Relaxed structures: P-31m SrSb2O6(11-20) on Pnma YCrO3(110)

1 cell of SrSb2O6(11-20) on 1 of YCrO3(110), with [0001] along [001]; the film is strained by +2.0% and −2.3% in the plane and −0.3% along its normal. The learned potential PET-MAD placed the film on the substrate, for up to three pairs of terminations. DFT then relaxed up to 6 Å on each side of the interface, with the rest of the substrate held and the rest of the film rigid, and the same atoms of each slab alone.

The interface (18 Cr, 96 O, 14 Sb, 7 Sr and 18 Y atoms), relaxed in r2SCAN+rVV10:
153
Lattice="5.2268 0 0 0 9.3357 0 0 0 51.84" pbc="T T F"
Y 2.701 2.311 6.726
O 2.012 0.213 6.758
O 4.929 2.244 6.841
O 3.347 4.389 7.2
Cr 5.004 3.826 7.914
Cr 2.569 8.397 8.013
O 1.651 2.712 8.562
Y 0.214 0.904 8.651
O 0.524 5.33 8.699
O 3.489 7.09 8.92
O 0.995 8.165 9.033
O 3.304 0.484 9.122
Y 2.624 5.008 9.204
O 4.256 3.02 9.498
Cr 5.185 6.779 9.906
Cr 2.661 2.093 10.153
O 1.068 1.116 10.727
Y 2.512 8.466 10.922
O 2.072 3.731 11.049
O 4.188 5.478 11.118
O 1.552 6.435 11.168
O 4.674 8.172 11.322
Y 5.143 3.454 11.503
O 3.653 1.46 11.694
Cr 0 0.481 12.287
Cr 2.613 5.148 12.287
O 1.606 8.839 12.929
Y 0.095 6.888 13.096
O 0.557 2.113 13.242
O 3.621 3.832 13.389
O 1.008 4.828 13.412
O 3.171 6.548 13.559
Y 2.709 1.773 13.705
O 4.219 9.158 13.872
Cr 0 3.512 14.514
Cr 2.613 8.18 14.514
O 1.008 7.203 15.156
Y 2.518 5.252 15.324
O 2.056 0.477 15.47
O 4.219 2.196 15.617
O 1.606 3.192 15.639
O 4.67 4.912 15.786
Y 5.132 0.137 15.932
O 3.621 7.522 16.099
Cr 2.613 1.876 16.741
Cr 0 6.544 16.741
O 1.606 5.567 17.383
Y 0.095 3.616 17.551
O 0.557 8.176 17.697
O 3.621 0.56 17.844
O 1.008 1.556 17.866
O 3.171 3.276 18.013
Y 2.709 7.837 18.159
O 4.219 5.886 18.327
Cr 0 0.24 18.968
Cr 2.613 4.908 18.968
O 1.008 3.931 19.61
Y 2.518 1.98 19.778
O 2.056 6.54 19.924
O 4.219 8.26 20.071
O 1.606 9.256 20.093
O 4.67 1.64 20.24
Y 5.132 6.201 20.386
O 3.621 4.25 20.554
Cr 5.215 3.28 21.177
Cr 2.604 7.93 21.185
O 1.584 2.325 21.852
Y 0.087 0.32 22.011
O 0.514 4.868 22.198
O 3.622 6.625 22.283
O 0.992 7.602 22.317
O 3.143 0.011 22.406
Y 2.7 4.583 22.616
O 4.205 2.624 22.723
Cr 2.65 1.629 23.33
Cr 5.18 6.29 23.51
O 1.079 0.668 24.074
Y 2.489 7.983 24.194
O 1.675 5.899 24.388
O 4.08 4.925 24.459
O 2.167 3.159 24.608
Y 5.188 3.036 24.725
O 4.625 7.729 24.654
O 3.778 1.017 24.776
Cr 5.217 9.266 25.584
Cr 2.511 4.835 25.685
O 1.678 8.583 26.222
Y 2.513 1.334 26.426
O 0.42 1.644 26.539
O 0.771 4.373 26.555
O 3.463 5.551 27.202
O 4.036 9.29 27.392
O 3.641 2.834 27.727
Sb 4.844 4.506 28.109
Sr 2.412 7.502 28.303
Sb 4.935 1.396 28.386
O 0.676 2.988 28.987
O 0.706 5.878 29.073
O 0.957 0.117 29.25
O 3.83 4.724 29.859
O 3.891 1.094 30.017
O 3.92 7.6 30.278
Sb 4.985 6.004 30.828
Sr 2.387 2.932 30.854
Sb 5.071 9.091 30.911
O 0.944 7.524 31.439
O 0.888 4.682 31.814
O 0.943 1.114 31.874
O 3.942 5.801 32.517
O 3.988 9.304 32.559
O 3.951 2.91 32.858
Sb 5.053 1.363 33.497
Sb 5.051 4.457 33.496
Sr 2.437 7.579 33.497
O 0.926 2.911 34.133
O 0.92 0.005 34.483
O 0.918 5.817 34.481
O 3.957 1.151 35.148
O 3.96 4.668 35.149
O 3.951 7.578 35.493
Sr 2.437 2.911 36.132
Sb 5.053 6.031 36.132
Sb 5.051 9.125 36.131
O 0.926 7.579 36.768
O 0.918 1.15 37.116
O 0.92 4.673 37.117
O 3.96 0 37.784
O 3.957 5.819 37.782
O 3.951 2.91 38.128
Sb 5.053 1.363 38.767
Sb 5.051 4.457 38.766
Sr 2.437 7.579 38.767
O 0.926 2.911 39.403
O 0.92 0.005 39.752
O 0.918 5.817 39.751
O 3.948 1.134 40.414
O 3.951 4.685 40.416
O 3.923 7.578 40.813
Sb 5.048 6.031 41.408
Sb 5.047 9.125 41.407
Sr 2.572 2.91 41.49
O 0.923 7.578 42.063
O 1.041 1.128 42.252
O 1.041 4.694 42.255
O 4.043 0.117 43.107
O 4.042 5.7 43.106
O 4.166 2.909 43.695
Sb 0.2 1.359 44.003
Sb 0.198 4.46 44.006
Sr 2.323 7.577 44.112
O 1.344 2.909 44.48
O 0.906 0.029 45.085
O 0.906 5.788 45.089

The strained slab of P-31m SrSb2O6(11-20) alone (42 O, 14 Sb and 7 Sr atoms), relaxed in r2SCAN+rVV10:
63
Lattice="5.2268 0 0 0 9.3357 0 0 0 32" pbc="T T F"
O 3.917 0.027 7.069
O 3.917 5.758 7.068
O 3.445 2.893 7.772
Sr 2.5 7.561 8.047
Sb 4.622 1.345 8.153
Sb 4.622 4.441 8.153
O 0.663 2.893 8.393
O 0.805 0.129 9.026
O 0.805 5.657 9.026
O 3.811 1.096 9.913
O 3.809 4.691 9.912
O 3.958 7.561 10.064
Sr 2.261 2.893 10.605
Sb 5.051 6.019 10.73
Sb 5.052 9.103 10.731
O 0.977 7.56 11.267
O 0.906 1.122 11.713
O 0.905 4.663 11.713
O 3.987 5.857 12.403
O 3.99 9.265 12.404
O 3.923 2.893 12.721
Sb 5.024 1.346 13.359
Sb 5.022 4.44 13.359
Sr 2.409 7.561 13.359
O 0.898 2.894 13.995
O 0.89 5.8 14.343
O 0.892 9.324 14.345
O 3.929 1.134 15.01
O 3.932 4.651 15.011
O 3.923 7.561 15.355
Sr 2.409 2.894 15.994
Sb 5.024 6.014 15.994
Sb 5.022 9.108 15.993
O 0.898 7.562 16.63
O 0.89 1.132 16.978
O 0.892 4.656 16.98
O 3.929 5.802 17.645
O 3.932 9.318 17.646
O 3.923 2.893 17.99
Sb 5.024 1.346 18.629
Sb 5.022 4.44 18.628
Sr 2.409 7.561 18.629
O 0.898 2.894 19.265
O 0.89 5.8 19.613
O 0.892 9.324 19.614
O 3.92 1.117 20.277
O 3.922 4.668 20.278
O 3.895 7.561 20.675
Sb 5.02 6.014 21.27
Sb 5.019 9.108 21.27
Sr 2.544 2.893 21.353
O 0.895 7.561 21.925
O 1.012 1.111 22.114
O 1.013 4.677 22.117
O 4.015 0.1 22.969
O 4.014 5.683 22.968
O 4.138 2.892 23.557
Sb 0.171 1.342 23.865
Sb 0.17 4.443 23.868
Sr 2.295 7.56 23.975
O 1.315 2.892 24.343
O 0.877 0.012 24.948
O 0.878 5.771 24.951

The interface (18 Cr, 96 O, 14 Sb, 7 Sr and 18 Y atoms), relaxed in r2SCAN+rVV10:
153
Lattice="5.2268 0 0 0 9.3357 0 0 0 51.84" pbc="T T F"
O 2.078 7.225 6.618
O 4.452 8.883 7.022
Y 0.064 6.874 7.087
O 4.149 4.808 7.153
Cr 2.823 8.339 7.826
Cr 0.113 3.844 8.092
O 1.427 2.614 8.291
Y 0.035 0.773 8.658
O 0.78 5.459 8.841
O 3.722 7.095 9.043
O 1.074 8.145 9.036
O 3.078 0.525 9.079
Y 2.896 5.063 9.122
O 4.172 3.048 9.403
Cr 2.528 2.13 10.016
Cr 0.091 6.798 10.124
O 0.974 1.17 10.725
O 2.039 3.777 10.934
Y 2.527 8.548 10.891
O 4.239 5.434 11.156
O 1.613 6.509 11.29
O 4.68 8.199 11.361
Y 5.113 3.379 11.499
O 3.603 1.457 11.654
Cr 0 0.481 12.304
Cr 2.613 5.148 12.304
O 1.606 8.839 12.946
Y 0.095 6.888 13.114
O 0.557 2.113 13.26
O 3.621 3.832 13.407
O 1.008 4.828 13.429
O 3.171 6.548 13.576
Y 2.709 1.773 13.722
O 4.219 9.158 13.89
Cr 0 3.512 14.531
Cr 2.613 8.18 14.531
O 1.008 7.203 15.173
Y 2.518 5.252 15.341
O 2.056 0.477 15.487
O 4.219 2.196 15.634
O 1.606 3.192 15.656
O 4.67 4.912 15.803
Y 5.132 0.137 15.949
O 3.621 7.522 16.117
Cr 2.613 1.876 16.758
Cr 0 6.544 16.758
O 1.606 5.567 17.4
Y 0.095 3.616 17.568
O 0.557 8.176 17.714
O 3.621 0.56 17.861
O 1.008 1.556 17.883
O 3.171 3.276 18.03
Y 2.709 7.837 18.176
O 4.219 5.886 18.344
Cr 0 0.24 18.986
Cr 2.613 4.908 18.986
O 1.008 3.931 19.627
Y 2.518 1.98 19.795
O 2.056 6.54 19.941
O 4.219 8.26 20.088
O 1.606 9.256 20.11
O 4.67 1.64 20.257
Y 5.132 6.201 20.403
O 3.621 4.25 20.571
Cr 5.219 3.268 21.174
Cr 2.622 7.936 21.241
O 1.577 2.263 21.874
Y 0.121 0.346 22.04
O 0.504 4.889 22.196
O 3.635 6.637 22.309
O 1.004 7.628 22.362
Y 2.692 4.596 22.613
O 3.209 9.259 22.553
O 4.194 2.625 22.673
Cr 2.711 1.604 23.435
Cr 5.215 6.332 23.433
O 1.122 0.631 24.145
O 2.213 3.228 24.34
O 1.607 5.899 24.38
Y 2.504 8.071 24.42
Y 0.02 2.954 24.597
O 4.173 5.03 24.574
O 3.906 1.122 24.884
O 4.726 7.721 24.933
Cr 0.021 0.082 25.739
Cr 2.45 4.632 25.686
O 0.841 3.903 26.429
Y 5.15 5.979 26.412
O 1.832 8.886 26.523
O 2.064 6.214 26.74
O 4.399 0.506 27.389
O 3.659 4.433 27.384
O 4.135 7.21 28.022
Sb 2.902 8.891 28.209
Sr 0.052 2.674 28.501
Sb 2.769 5.814 28.519
O 1.801 0.983 29.106
O 1.809 7.44 29.11
O 1.519 4.533 29.374
O 3.858 9.155 29.998
O 3.805 5.447 30.142
O 3.745 2.674 30.411
Sb 2.668 1.073 30.922
Sr 0.045 7.341 30.921
Sb 2.59 4.158 31.04
O 1.459 2.593 31.506
O 1.53 9.097 31.909
O 1.487 5.529 31.977
O 3.688 0.904 32.633
O 3.653 4.379 32.692
O 3.692 7.339 32.965
Sr 5.206 2.672 33.604
Sb 2.591 5.793 33.604
Sb 2.592 8.887 33.603
O 1.49 7.34 34.24
O 1.498 0.911 34.588
O 1.496 4.434 34.589
O 3.686 5.58 35.254
O 3.683 9.097 35.255
O 3.692 2.671 35.6
Sb 2.591 1.125 36.239
Sb 2.592 4.219 36.238
Sr 5.206 7.34 36.239
O 1.49 2.672 36.874
O 1.498 5.579 37.223
O 1.496 9.102 37.224
O 3.686 0.913 37.889
O 3.683 4.429 37.89
O 3.692 7.339 38.235
Sr 5.206 2.672 38.873
Sb 2.591 5.793 38.873
Sb 2.592 8.887 38.873
O 1.49 7.34 39.509
O 1.498 0.911 39.857
O 1.496 4.434 39.859
O 3.695 5.563 40.521
O 3.692 9.114 40.523
O 3.72 2.671 40.92
Sb 2.595 1.125 41.514
Sb 2.596 4.218 41.514
Sr 5.071 7.34 41.597
O 1.493 2.672 42.169
O 1.376 5.557 42.359
O 1.375 9.123 42.361
O 3.601 0.793 43.213
O 3.6 4.546 43.214
O 3.477 7.338 43.802
Sb 2.217 5.788 44.11
Sb 2.218 8.889 44.113
Sr 0.093 2.67 44.219
O 1.072 7.338 44.587
O 1.51 0.882 45.195
O 1.511 4.458 45.192
